Relaxed surfaces of Ir2InB2 (Cmmm)

Miller indices refer to the conventional cell with roughly a = 3.1 Å, b = 12.3 Å, c = 3.0 Å. A slab's termination, or an adsorbate's site, needn't be the most stable one. Unless it was free, the lattice is the bulk crystal's, which may come from another functional.

A (061) slab (24 B, 12 In and 24 Ir atoms), relaxed in r2SCAN with the first 22 atoms held:
60
Lattice="6.2914 0 0 1.5728 10.9086 0 0 0 25.1159" pbc="T T F"
In 3.146 5.656 10.762
In 6.291 5.656 10.762
B 3.146 9.731 11.274
B 6.291 9.731 11.274
Ir 1.573 8.107 11.502
Ir 4.719 8.107 11.502
Ir 1.573 1.105 11.818
Ir 4.719 1.105 11.818
B 1.573 10.39 12.045
B 4.719 10.39 12.045
In 3.146 3.556 12.558
In 6.291 3.556 12.558
B 3.146 7.63 13.07
B 6.291 7.63 13.07
Ir 1.573 6.006 13.298
Ir 4.719 6.006 13.298
Ir 3.146 9.913 13.614
Ir 6.291 9.913 13.614
B 1.573 8.289 13.841
B 4.719 8.289 13.841
In 3.146 1.455 14.354
In 6.291 1.455 14.354
In 2.343 10.105 6.651
B 2.005 3.19 7.869
B 6.722 3.799 7.853
B 3.627 3.773 7.986
B 5.127 2.797 8.135
B 5.052 0.51 8.227
Ir 0.558 1.573 8.159
Ir 5.199 5.055 8.198
Ir 2.08 5.262 8.266
In 4.059 7.616 8.296
Ir 3.258 1.562 8.432
In 7.165 7.733 8.543
B 3.636 10.726 8.981
Ir 5.5 9.87 9.101
Ir 1.764 10.45 9.873
Ir 1.609 3.261 10.221
B 6.365 1.754 10.299
Ir 4.788 3.243 10.255
B 3.175 1.827 10.48
B 6.262 5.285 14.636
B 3.072 5.357 14.817
Ir 1.537 3.851 14.894
Ir 4.649 3.868 14.861
Ir 2.955 7.57 15.243
Ir 5.509 8.15 16.015
B 1.082 7.293 16.135
In 3.845 10.287 16.573
Ir 6.179 5.549 16.684
Ir 1.066 1.849 16.85
In 6.951 10.404 16.82
Ir 4.238 2.056 16.918
B 4.385 6.601 16.889
B 4.31 4.314 16.98
Ir 2.588 5.538 16.957
B 5.81 3.338 17.13
B 1.141 3.921 17.247
B 2.715 3.312 17.263
In 2.376 7.915 18.465
